Relaxed surfaces of Li2Ga2TiGeO8 (P212121)

Miller indices refer to the conventional cell with roughly a = 8.2 Å, b = 8.2 Å, c = 8.2 Å. A slab's termination, or an adsorbate's site, needn't be the most stable one. Unless it was free, the lattice is the bulk crystal's, which may come from another functional.

A (001) slab (16 Ga, 8 Ge, 16 Li, 64 O and 8 Ti atoms), relaxed in r2SCAN:
112
Lattice="8.1409 0 0 0 8.2385 0 0 0 31.0922" pbc="T T F"
Li 3.697 4.703 7.667
Li 3.141 1.196 8.241
O 3.247 6.823 8.175
O 6.912 6.906 8.155
O 5.096 0.904 8.293
O 7.204 3.286 8.27
O 0.822 5.086 8.341
O 1.027 1.213 8.353
O 2.872 3.191 8.422
O 5.26 5.126 8.448
Ga 0.97 3.151 8.469
Ti 5.069 7.293 8.534
Ge 7.1 5.166 8.583
Ga 6.083 2.095 9.273
Ga 2.038 6.12 9.358
Ti 1.041 0.933 10.098
O 2.937 1.185 10.308
Ge 3.047 3.018 10.309
O 5.092 7.107 10.305
O 7.214 1.092 10.414
O 1.156 2.973 10.375
O 4.921 3.125 10.381
O 7.034 5.16 10.365
O 3.11 4.973 10.469
Ga 5.135 5.14 10.483
Li 7.101 7.148 10.46
O 1.07 7.265 10.481
Li 4.026 0.018 11.445
Li 0.045 4.135 11.439
O 2.991 3.135 12.319
O 0.938 0.862 12.365
Ga 7.045 1.034 12.359
Li 5.058 2.989 12.413
O 4.992 5.206 12.419
O 7.127 3.009 12.54
O 1.112 5.318 12.483
O 2.901 7.096 12.535
Ge 1.02 7.158 12.547
O 7.272 7.267 12.456
O 5.173 1.003 12.594
Ti 2.995 5.083 12.67
Ga 2.024 1.974 13.451
Ga 6.099 6.24 13.509
Ti 7.076 3.132 14.31
Ge 5.095 1.08 14.423
O 6.979 1.131 14.418
O 3.055 5.216 14.436
O 1.1 7.23 14.372
O 3.203 0.966 14.511
O 5.19 2.92 14.499
O 0.939 3.014 14.561
Li 0.982 5.243 14.559
Ga 2.969 7.205 14.591
O 5.002 7.353 14.581
O 7.057 5.078 14.655
Li 8.094 8.218 15.497
Li 4.118 4.099 15.595
O 5.155 0.959 16.437
Li 3.088 1.124 16.534
Ga 1.101 3.086 16.501
O 7.209 3.234 16.511
O 3.132 7.133 16.532
O 0.867 5.085 16.581
O 7.021 7.039 16.593
O 1.015 1.096 16.656
O 2.97 3.111 16.72
Ge 7.116 5.199 16.669
O 5.232 5.25 16.675
Ti 5.136 7.251 16.782
Ga 6.112 2.12 17.584
Ga 2.047 6.094 17.641
Ti 1.075 0.964 18.422
Ge 3.05 3.039 18.546
O 7.038 5.123 18.499
O 2.958 1.199 18.609
O 1.17 2.976 18.557
O 4.94 3.148 18.636
O 5.084 7.129 18.552
O 7.22 1.087 18.673
O 3.132 4.981 18.727
Ga 5.166 5.153 18.733
Li 7.154 7.109 18.679
O 1.079 7.255 18.773
Li 0.044 4.137 19.647
Li 4.026 0.016 19.653
O 0.961 0.853 20.623
Ga 7.077 1.021 20.609
Li 5.11 3.029 20.632
O 3.001 3.146 20.611
O 5.177 1.04 20.727
O 4.997 5.212 20.678
O 2.915 7.093 20.717
O 7.29 7.244 20.711
O 7.12 2.987 20.787
O 1.133 5.305 20.784
Ge 1.024 7.137 20.783
Ti 3.03 5.053 20.995
Ga 2.033 2.001 21.734
Ga 6.128 6.214 21.819
Ge 5.112 1.047 22.509
O 6.952 1.007 22.644
Ti 7.142 3.173 22.559
Ga 3.101 7.271 22.623
O 3.044 5.333 22.739
O 1.199 7.31 22.67
O 3.249 0.967 22.751
O 7.116 5.023 22.799
O 5.007 7.405 22.822
O 0.824 2.703 22.918
O 5.299 2.787 22.937
Li 0.93 5.315 22.851
Li 0.373 0.584 23.425

A (001) slab (16 Ga, 8 Ge, 16 Li, 64 O and 8 Ti atoms), relaxed in r2SCAN:
112
Lattice="8.1409 0 0 0 8.2385 0 0 0 31.313" pbc="T T F"
Li 0.672 3.794 7.696
O 1.169 5.471 8.109
Li 4.976 3.036 8.349
O 2.738 3.275 8.316
O 0.928 0.804 8.372
O 4.963 5.17 8.407
O 5.282 1.06 8.545
O 7.281 2.949 8.469
O 7.296 7.262 8.463
Ga 7.143 0.953 8.576
O 2.89 7.123 8.594
Ti 3.117 5.123 8.657
Ge 1.031 7.171 8.671
Ga 2.04 1.983 9.422
Ga 6.058 6.231 9.422
Ti 7.088 3.185 10.262
Ge 5.093 1.099 10.371
O 5.21 2.949 10.427
O 3.011 5.215 10.425
O 3.217 0.993 10.488
O 6.995 1.161 10.493
O 1.097 7.176 10.459
O 0.924 3.018 10.56
O 7.077 5.097 10.602
Li 1.037 5.223 10.644
Ga 3.006 7.212 10.575
O 5.025 7.377 10.556
Li 8.094 8.215 11.539
Li 4.11 4.103 11.564
O 5.145 0.981 12.417
Li 3.09 1.126 12.525
Ga 1.097 3.084 12.491
O 7.197 3.255 12.475
O 3.144 7.149 12.514
O 0.867 5.09 12.585
Ge 7.114 5.209 12.649
O 5.235 5.265 12.641
O 7.026 7.047 12.595
O 1.015 1.1 12.654
O 2.971 3.111 12.711
Ti 5.142 7.282 12.768
Ga 6.109 2.135 13.558
Ga 2.048 6.121 13.622
Ti 1.064 0.983 14.421
O 1.162 2.985 14.531
Ge 3.05 3.034 14.539
O 7.035 5.129 14.477
O 5.077 7.145 14.536
O 2.95 1.195 14.613
O 4.94 3.15 14.623
O 7.201 1.106 14.672
O 3.142 5.003 14.691
Ga 5.168 5.156 14.696
Li 7.148 7.119 14.666
O 1.084 7.277 14.768
Li 0.042 4.141 15.603
Li 4.029 0.021 15.71
O 2.986 3.158 16.545
O 0.929 0.884 16.622
Ga 7.043 1.037 16.617
Li 5.063 3 16.647
O 5.011 5.226 16.641
O 1.12 5.314 16.7
O 7.271 7.27 16.69
O 5.176 1.01 16.836
O 7.134 3.026 16.777
O 2.909 7.104 16.782
Ge 1.02 7.153 16.774
Ti 3.007 5.102 16.892
Ga 2.023 2.002 17.691
Ga 6.102 6.254 17.755
Ti 7.069 3.163 18.545
O 1.1 7.23 18.602
O 3.204 0.971 18.728
Ge 5.097 1.09 18.664
O 6.976 1.146 18.672
O 5.186 2.928 18.718
O 3.055 5.219 18.659
O 0.927 3.03 18.799
Li 0.98 5.246 18.788
Ga 2.973 7.204 18.822
O 5.014 7.374 18.838
O 7.067 5.1 18.896
Li 8.101 8.223 19.749
Li 4.117 4.095 19.774
O 5.134 0.978 20.711
Li 3.034 1.104 20.669
Ga 1.065 3.093 20.738
O 7.186 3.258 20.757
O 0.854 5.113 20.825
O 5.217 5.28 20.821
O 3.146 7.137 20.753
O 1.06 1.095 20.888
O 2.974 3.057 20.854
Ge 7.118 5.218 20.942
O 7.002 7.068 20.886
Ti 5.123 7.304 21.052
Ga 6.154 2.111 21.891
Ga 2.03 6.103 21.891
Ge 3.04 3.051 22.642
Ti 0.954 1.004 22.656
O 1.18 3.003 22.719
Ga 5.068 5.072 22.737
O 4.916 3.143 22.85
O 6.929 5.18 22.768
O 4.93 7.069 22.844
O 7.248 1.05 22.906
O 3.142 4.923 22.941
Li 7.236 7.155 22.964
O 1.333 7.395 22.997
O 2.901 1.351 23.204
Li 3.399 7.914 23.617

A (100) slab (16 Ga, 8 Ge, 16 Li, 64 O and 8 Ti atoms), relaxed in r2SCAN:
112
Lattice="8.1409 0 0 0 8.2513 0 0 0 31.1392" pbc="T T F"
Li 7.952 7.867 7.602
O 1.264 6.862 7.981
O 4.92 7.299 8.228
O 0.995 3.328 8.305
O 7.307 5.272 8.309
O 3.067 0.927 8.402
O 5.097 2.875 8.426
Li 7.138 3.222 8.376
O 6.975 0.915 8.466
Ti 5.026 1.115 8.548
Ga 3.036 7.215 8.483
Ge 0.975 5.123 8.594
O 2.929 5.181 8.601
Ga 2.01 2.177 9.338
Ga 6.068 6.224 9.272
Ge 7.18 1.087 10.319
O 0.901 1.031 10.411
O 5.218 1.085 10.376
O 7.04 2.903 10.387
Ga 5.182 3.203 10.385
O 5.05 5.119 10.392
O 1.1 5.246 10.385
O 3.036 7.139 10.414
Ti 3.049 5.334 10.47
Li 1.061 7.223 10.541
O 7.082 7.379 10.473
O 3.142 3.153 10.564
Li 0.023 4.051 11.448
Li 4.08 0.025 11.531
O 7.231 0.969 12.309
O 4.955 3.081 12.405
O 3.009 4.992 12.442
Ti 7.075 7.009 12.424
Ga 1.104 0.976 12.475
O 2.971 1.182 12.478
Ge 3.058 3.01 12.535
O 1.163 2.993 12.585
Li 5.07 5.11 12.579
O 7.138 5.243 12.555
O 5.197 7.201 12.641
O 0.947 7.281 12.553
Ga 6.124 2.032 13.431
Ga 2.037 6.151 13.573
O 2.954 3.068 14.381
O 6.984 7.128 14.428
Li 3.08 0.999 14.457
O 1.005 1.118 14.477
O 7.204 3.144 14.473
Ga 7.045 5.083 14.545
Ge 5.098 7.137 14.484
O 5.161 0.889 14.596
Ti 1.071 2.881 14.598
O 5.176 5.309 14.561
O 3.206 7.217 14.591
O 0.936 5.087 14.691
Li 4.029 4.179 15.55
Li 8.099 8.198 15.59
O 5.006 7.29 16.448
Ti 5.141 1.244 16.541
O 1.09 3.236 16.543
O 7.276 5.16 16.548
O 1.106 7.068 16.579
Ga 2.974 7.294 16.594
O 3.134 0.982 16.667
O 5.076 3.008 16.662
Li 7.15 3.127 16.682
Ge 1.028 5.24 16.655
O 2.914 5.249 16.711
O 7.024 1.057 16.758
Ga 6.107 6.226 17.566
Ga 2.054 2.094 17.709
O 1.127 5.176 18.498
O 5.234 1.133 18.554
Ge 7.128 1.115 18.604
O 5.017 5.096 18.587
O 3.068 7.134 18.585
Li 1 7.267 18.56
O 0.885 1.044 18.735
O 7.042 2.944 18.661
Ga 5.174 3.15 18.664
Ti 3.005 5.368 18.715
O 7.079 7.385 18.697
O 3.16 3.157 18.83
Li 0.009 4.1 19.608
Li 4.094 0.074 19.691
O 7.213 0.972 20.575
Li 5.132 5.154 20.598
O 4.971 3.095 20.728
O 3.011 4.998 20.666
O 7.106 5.238 20.725
Ti 7.119 7.043 20.669
O 0.98 7.258 20.747
Ga 1.112 0.923 20.754
O 2.969 1.223 20.752
O 1.147 3.04 20.763
Ge 3.11 3.039 20.82
O 5.171 7.131 20.754
Ga 6.08 1.949 21.801
Ga 1.998 6.153 21.867
O 6.999 7.196 22.538
Ge 5.045 7.254 22.545
Ti 0.956 3.01 22.592
O 1.026 1.25 22.713
O 2.905 3.211 22.674
O 7.138 3.199 22.737
Ga 7.106 5.162 22.656
O 5.066 0.797 22.834
Li 3.067 0.904 22.763
O 3.237 7.105 22.831
O 0.85 5.077 22.911
O 5.335 5.515 23.158
Li 3.881 4.51 23.537

A (010) slab (16 Ga, 8 Ge, 16 Li, 64 O and 8 Ti atoms), relaxed in r2SCAN:
112
Lattice="8.2385 0 0 0 8.2513 0 0 0 31.0717" pbc="T T F"
Li 0.729 3.673 7.661
O 1.284 5.404 8.01
O 2.779 3.168 8.27
Li 5.304 3.177 8.252
O 4.997 5.128 8.262
O 0.874 0.869 8.368
O 7.381 2.838 8.427
O 5.449 1.075 8.514
O 7.308 7.365 8.49
Ga 3.168 4.976 8.581
Ti 1.101 7.114 8.587
O 2.977 7.219 8.624
Ge 7.267 0.997 8.661
Ga 6.037 6.186 9.322
Ga 2.009 2.009 9.421
Ti 5.069 1.254 10.344
Ga 7.211 3.201 10.342
O 3.147 0.903 10.43
O 7.128 1.148 10.449
O 5.238 3.025 10.4
O 3.071 5.313 10.419
O 1.178 7.124 10.413
O 7.154 5.122 10.465
Ge 3.088 7.136 10.476
O 5.012 7.301 10.533
O 0.966 3.103 10.598
Li 1.146 5.117 10.589
Li 0.03 0.042 11.503
Li 4.12 4.172 11.512
O 5.194 1.011 12.393
O 7.353 3.186 12.397
O 3.152 7.235 12.353
Li 3.025 1.022 12.473
Ge 1.081 3.022 12.49
Ti 7.235 5.371 12.502
O 7.141 7.143 12.481
O 1.025 1.195 12.575
O 2.925 3.097 12.589
O 0.956 5.029 12.559
O 5.258 5.264 12.62
Ga 5.166 7.333 12.571
Ga 6.24 2.103 13.481
Ga 2.123 6.171 13.514
Ga 1.028 0.977 14.443
O 1.136 3.013 14.377
O 7.051 5.183 14.401
O 5.14 7.081 14.435
O 3.026 1.135 14.541
Ti 3.141 2.902 14.475
O 5.085 3.253 14.452
Ge 5.216 5.253 14.516
Li 7.134 7.254 14.544
O 3.245 5.105 14.605
O 1.094 7.289 14.594
O 7.257 1.048 14.662
Li 8.212 4.085 15.486
Li 4.146 8.211 15.585
O 5.101 5.174 16.409
O 0.875 0.98 16.467
Li 5.223 3.129 16.528
O 3.026 3.163 16.477
O 1.093 5.261 16.531
Ge 7.142 1.127 16.556
O 7.218 2.956 16.636
Ga 3.091 5.102 16.629
Ti 0.979 7.027 16.597
O 7.273 7.379 16.62
O 5.307 1.058 16.671
O 2.984 7.139 16.695
Ga 1.996 2.045 17.558
Ga 6.118 6.229 17.59
O 3.164 0.904 18.513
O 7.1 1.138 18.452
Ga 7.192 3.207 18.501
O 3.094 5.32 18.497
O 1.194 7.223 18.483
Ti 5.123 1.245 18.57
O 5.217 3.017 18.591
Li 1.094 5.148 18.598
Ge 3.039 7.148 18.582
O 0.967 3.11 18.719
O 7.163 5.137 18.678
O 5.005 7.312 18.674
Li 0 0.046 19.559
Li 4.089 4.168 19.569
Li 2.973 0.991 20.483
O 7.346 3.176 20.539
O 3.153 7.229 20.474
O 5.204 0.996 20.607
Ge 1.031 3.011 20.596
O 0.972 5.029 20.642
O 5.229 5.274 20.623
O 1.048 1.187 20.652
O 2.942 2.998 20.659
Ti 7.289 5.379 20.728
O 7.119 7.151 20.672
Ga 5.146 7.327 20.73
Ga 2.11 6.135 21.651
Ga 6.32 2.061 21.75
O 1.142 3.094 22.448
Ge 5.091 5.122 22.411
Ga 0.951 0.85 22.49
Ti 3.018 2.988 22.484
O 5.049 3.239 22.582
O 6.909 5.2 22.558
O 4.977 6.963 22.645
O 3.246 4.995 22.704
O 7.361 1.002 22.81
O 1.341 7.294 22.802
Li 7.054 7.302 22.82
O 2.836 1.278 23.061
Li 3.391 7.798 23.41
